Relaxed structures: Fm-3m Cu(111) on Pmn21 Cu2MgSiSe4(010)

18 cells of Cu(111) on 2 of Cu2MgSiSe4(010), with [10-1] along [100]; the film is strained by +4.5% and −0.9% in the plane and −1.0% along its normal. The learned potential PET-MAD placed the film on the substrate, for up to three pairs of terminations. DFT then relaxed up to 6 Å on each side of the interface, with the rest of the substrate held and the rest of the film rigid, and the same atoms of each slab alone.

The interface (Cu140Mg16Se64Si16), relaxed in r2SCAN+rVV10:
236
Lattice="0 7.916 0 -12.9898 0 0 0 0 50.4" pbc="T T F"
Se -12.236 1.826 6.645
Se -5.741 1.826 6.645
Se -12.236 6.089 6.646
Se -5.741 6.089 6.646
Cu -10.071 1.979 7.464
Cu -3.576 1.979 7.464
Cu -10.074 5.93 7.468
Cu -3.579 5.93 7.468
Se -8.787 7.913 7.614
Se -2.292 7.913 7.614
Si -12.964 0 7.805
Si -6.469 0 7.805
Mg -12.835 3.958 7.983
Mg -6.34 3.958 7.983
Se -8.974 3.956 8.09
Se -2.479 3.956 8.09
Se -12.277 0.002 10.013
Se -5.782 0.002 10.013
Mg -9.687 7.915 10.039
Mg -3.192 7.915 10.039
Si -9.695 3.958 10.263
Si -3.2 3.958 10.263
Se -11.981 3.958 10.395
Se -5.486 3.958 10.395
Cu -6.499 1.954 11.211
Cu -0.004 1.954 11.211
Cu -6.499 5.962 11.211
Cu -0.004 5.962 11.211
Se -8.885 2.12 11.348
Se -2.39 2.12 11.348
Se -8.885 5.796 11.348
Se -2.39 5.796 11.348
Se -12.132 1.838 13.482
Se -5.637 1.838 13.482
Se -12.132 6.078 13.482
Se -5.637 6.078 13.482
Cu -9.746 2.004 13.619
Cu -3.251 2.004 13.619
Cu -9.746 5.912 13.619
Cu -3.251 5.912 13.619
Se -8.732 0 14.47
Se -2.237 0 14.47
Si -12.933 0 14.6
Si -6.438 0 14.6
Mg -12.912 3.958 14.753
Se -8.998 3.958 14.807
Mg -6.417 3.958 14.753
Se -2.503 3.958 14.807
Se -12.245 0 16.785
Mg -9.665 0 16.84
Se -5.75 0 16.785
Mg -3.17 0 16.84
Si -9.686 3.958 16.992
Si -3.191 3.958 16.992
Se -11.98 3.958 17.123
Se -5.485 3.958 17.123
Cu -6.499 1.954 17.973
Cu -0.004 1.954 17.973
Cu -6.499 5.962 17.973
Cu -0.004 5.962 17.973
Se -8.885 2.12 18.11
Se -2.39 2.12 18.11
Se -8.885 5.796 18.11
Se -2.39 5.796 18.11
Se -12.132 1.838 20.244
Se -5.637 1.838 20.244
Se -12.132 6.078 20.244
Se -5.637 6.078 20.244
Cu -9.746 2.004 20.381
Cu -3.251 2.004 20.381
Cu -9.746 5.912 20.381
Cu -3.251 5.912 20.381
Se -8.732 0 21.232
Se -2.237 0 21.232
Si -12.933 0 21.363
Si -6.438 0 21.363
Mg -12.912 3.958 21.515
Mg -6.417 3.958 21.515
Se -8.998 3.958 21.57
Se -2.503 3.958 21.57
Se -12.245 0 23.547
Se -5.75 0 23.547
Mg -9.665 0 23.602
Mg -3.17 0 23.602
Si -9.686 3.958 23.755
Si -3.191 3.958 23.755
Se -11.98 3.958 23.885
Se -5.485 3.958 23.885
Cu -6.499 1.954 24.736
Cu -0.004 1.954 24.736
Cu -6.499 5.962 24.736
Cu -0.004 5.962 24.736
Se -8.885 2.12 24.873
Se -2.39 2.12 24.873
Se -8.885 5.796 24.873
Se -2.39 5.796 24.873
Se -12.147 1.826 27.008
Se -5.671 1.822 27.008
Se -12.165 6.09 27.007
Se -5.653 6.087 27.008
Cu -3.294 1.93 27.102
Cu -9.764 1.965 27.123
Cu -3.271 5.948 27.123
Cu -9.789 5.985 27.102
Se -2.275 7.912 28.05
Se -8.771 0.002 28.053
Si -12.96 0.004 28.154
Se -2.543 3.925 28.197
Mg -12.954 3.952 28.238
Se -9.038 3.989 28.197
Mg -6.459 3.961 28.238
Si -6.466 7.908 28.154
Se -5.793 0.015 30.37
Mg -3.24 0.051 30.442
Si -3.194 3.905 30.378
Si -9.689 4.01 30.378
Se -12.289 7.892 30.37
Mg -9.736 7.867 30.447
Se -5.478 3.908 30.607
Se -11.974 4.001 30.607
Se -8.819 2.151 31.41
Se -2.329 5.766 31.409
Se -2.244 2.161 31.574
Se -8.741 5.755 31.576
Cu -12.554 1.954 31.764
Cu -6.429 1.955 31.751
Cu -12.928 5.949 31.752
Cu -6.072 5.951 31.761
Cu -11.735 0.628 33.696
Cu -7.347 0.64 33.738
Cu -9.617 1.969 33.672
Cu -11.746 3.309 33.707
Cu -3.057 3.265 33.745
Cu -9.552 4.633 33.746
Cu -5.253 4.59 33.703
Cu -3.121 5.928 33.674
Cu -5.239 7.269 33.695
Cu -0.853 7.258 33.739
Cu -3.069 0.627 33.754
Cu -5.194 1.939 33.808
Cu -0.875 1.962 33.808
Cu -7.355 3.222 33.755
Cu -0.859 4.675 33.756
Cu -7.371 5.937 33.811
Cu -11.689 5.958 33.808
Cu -9.565 7.271 33.752
Cu -8.909 0.666 35.722
Cu -11.086 1.973 35.722
Cu -8.92 3.287 35.722
Cu -2.425 4.61 35.722
Cu -4.592 5.923 35.721
Cu -2.414 7.231 35.724
Cu -4.569 0.624 35.776
Cu -0.261 0.646 35.787
Cu -6.737 1.96 35.783
Cu -2.42 1.965 35.785
Cu -4.569 3.304 35.751
Cu -0.267 3.312 35.769
Cu -11.063 4.594 35.752
Cu -6.763 4.585 35.768
Cu -8.915 5.934 35.785
Cu -0.242 5.937 35.783
Cu -11.065 7.273 35.776
Cu -6.755 7.252 35.787
Cu -1.793 0.636 37.793
Cu -10.44 0.667 37.781
Cu -6.108 0.651 37.79
Cu -12.607 1.978 37.779
Cu -8.277 1.975 37.771
Cu -3.95 1.973 37.783
Cu -10.441 3.284 37.779
Cu -6.106 3.288 37.787
Cu -1.79 3.302 37.792
Cu -12.601 4.61 37.787
Cu -8.285 4.596 37.792
Cu -3.946 4.613 37.779
Cu -10.445 5.925 37.784
Cu -6.112 5.919 37.779
Cu -1.782 5.922 37.771
Cu -12.604 7.246 37.79
Cu -3.945 7.23 37.781
Cu -8.288 7.262 37.793
Cu -11.982 0.65 39.809
Cu -7.652 0.65 39.809
Cu -3.322 0.65 39.809
Cu -9.817 1.97 39.809
Cu -5.487 1.97 39.809
Cu -1.157 1.97 39.809
Cu -11.982 3.289 39.809
Cu -7.652 3.289 39.809
Cu -3.322 3.289 39.809
Cu -9.817 4.608 39.809
Cu -5.487 4.608 39.809
Cu -1.157 4.608 39.809
Cu -11.982 5.928 39.809
Cu -7.652 5.928 39.809
Cu -3.322 5.928 39.809
Cu -9.817 7.247 39.809
Cu -5.487 7.247 39.809
Cu -1.157 7.247 39.809
Cu -9.171 0.651 41.821
Cu -4.841 0.651 41.821
Cu -0.511 0.651 41.821
Cu -11.336 1.971 41.821
Cu -7.006 1.971 41.821
Cu -2.676 1.971 41.821
Cu -9.171 3.29 41.821
Cu -4.841 3.29 41.821
Cu -0.511 3.29 41.821
Cu -11.336 4.609 41.821
Cu -7.006 4.609 41.821
Cu -2.676 4.609 41.821
Cu -9.171 5.929 41.821
Cu -4.841 5.929 41.821
Cu -0.511 5.929 41.821
Cu -11.336 7.248 41.821
Cu -7.006 7.248 41.821
Cu -2.676 7.248 41.821
Cu -10.684 0.65 43.82
Cu -6.354 0.65 43.82
Cu -2.024 0.65 43.82
Cu -12.848 1.97 43.82
Cu -8.518 1.97 43.82
Cu -4.189 1.97 43.82
Cu -10.684 3.289 43.82
Cu -6.354 3.289 43.82
Cu -2.024 3.289 43.82
Cu -12.848 4.608 43.82
Cu -8.518 4.608 43.82
Cu -4.189 4.608 43.82
Cu -10.684 5.928 43.82
Cu -6.354 5.928 43.82
Cu -2.024 5.928 43.82
Cu -12.848 7.247 43.82
Cu -8.518 7.247 43.82
Cu -4.189 7.247 43.82

The strained slab of Fm-3m Cu(111) alone (Cu108), relaxed in r2SCAN+rVV10:
108
Lattice="0 7.916 0 -12.9898 0 0 0 0 23.04" pbc="T T F"
Cu -11.739 0.649 6.476
Cu -7.409 0.649 6.476
Cu -3.079 0.649 6.476
Cu -9.574 1.968 6.476
Cu -5.244 1.968 6.476
Cu -0.914 1.968 6.476
Cu -11.739 3.288 6.476
Cu -7.409 3.288 6.476
Cu -3.079 3.288 6.476
Cu -9.574 4.607 6.476
Cu -5.244 4.607 6.476
Cu -0.914 4.607 6.476
Cu -11.739 5.926 6.476
Cu -7.409 5.926 6.476
Cu -3.079 5.926 6.476
Cu -9.574 7.246 6.476
Cu -5.244 7.246 6.476
Cu -0.914 7.246 6.476
Cu -8.917 0.65 8.48
Cu -4.587 0.65 8.48
Cu -0.257 0.65 8.48
Cu -11.082 1.969 8.48
Cu -6.752 1.969 8.48
Cu -2.422 1.969 8.48
Cu -8.917 3.288 8.48
Cu -4.587 3.288 8.48
Cu -0.257 3.288 8.48
Cu -11.082 4.607 8.48
Cu -6.752 4.607 8.48
Cu -2.422 4.607 8.48
Cu -8.917 5.927 8.48
Cu -4.587 5.927 8.48
Cu -0.257 5.927 8.48
Cu -11.082 7.246 8.48
Cu -6.752 7.246 8.48
Cu -2.422 7.246 8.48
Cu -10.436 0.649 10.503
Cu -6.106 0.649 10.503
Cu -1.776 0.649 10.503
Cu -12.601 1.969 10.503
Cu -8.271 1.969 10.503
Cu -3.941 1.969 10.503
Cu -10.436 3.288 10.503
Cu -6.106 3.288 10.503
Cu -1.776 3.288 10.503
Cu -12.601 4.607 10.503
Cu -8.271 4.607 10.503
Cu -3.941 4.607 10.503
Cu -10.436 5.927 10.503
Cu -6.106 5.927 10.503
Cu -1.776 5.927 10.503
Cu -12.601 7.246 10.503
Cu -8.271 7.246 10.503
Cu -3.941 7.246 10.503
Cu -11.961 0.649 12.522
Cu -7.631 0.649 12.522
Cu -3.301 0.649 12.522
Cu -9.796 1.968 12.522
Cu -5.466 1.968 12.522
Cu -1.136 1.968 12.522
Cu -11.961 3.288 12.522
Cu -7.631 3.288 12.522
Cu -3.301 3.288 12.522
Cu -9.796 4.607 12.522
Cu -5.466 4.607 12.522
Cu -1.136 4.607 12.522
Cu -11.961 5.926 12.522
Cu -7.631 5.926 12.522
Cu -3.301 5.926 12.522
Cu -9.796 7.246 12.522
Cu -5.466 7.246 12.522
Cu -1.136 7.246 12.522
Cu -9.15 0.65 14.534
Cu -4.82 0.65 14.534
Cu -0.49 0.65 14.534
Cu -11.315 1.97 14.534
Cu -6.985 1.97 14.534
Cu -2.655 1.97 14.534
Cu -9.15 3.289 14.534
Cu -4.82 3.289 14.534
Cu -0.49 3.289 14.534
Cu -11.315 4.608 14.534
Cu -6.985 4.608 14.534
Cu -2.655 4.608 14.534
Cu -9.15 5.928 14.534
Cu -4.82 5.928 14.534
Cu -0.49 5.928 14.534
Cu -11.315 7.247 14.534
Cu -6.985 7.247 14.534
Cu -2.655 7.247 14.534
Cu -10.663 0.649 16.533
Cu -6.333 0.649 16.533
Cu -2.003 0.649 16.533
Cu -12.828 1.968 16.533
Cu -8.498 1.968 16.533
Cu -4.168 1.968 16.533
Cu -10.663 3.288 16.533
Cu -6.333 3.288 16.533
Cu -2.003 3.288 16.533
Cu -12.828 4.607 16.533
Cu -8.498 4.607 16.533
Cu -4.168 4.607 16.533
Cu -10.663 5.926 16.533
Cu -6.333 5.926 16.533
Cu -2.003 5.926 16.533
Cu -12.828 7.246 16.533
Cu -8.498 7.246 16.533
Cu -4.168 7.246 16.533
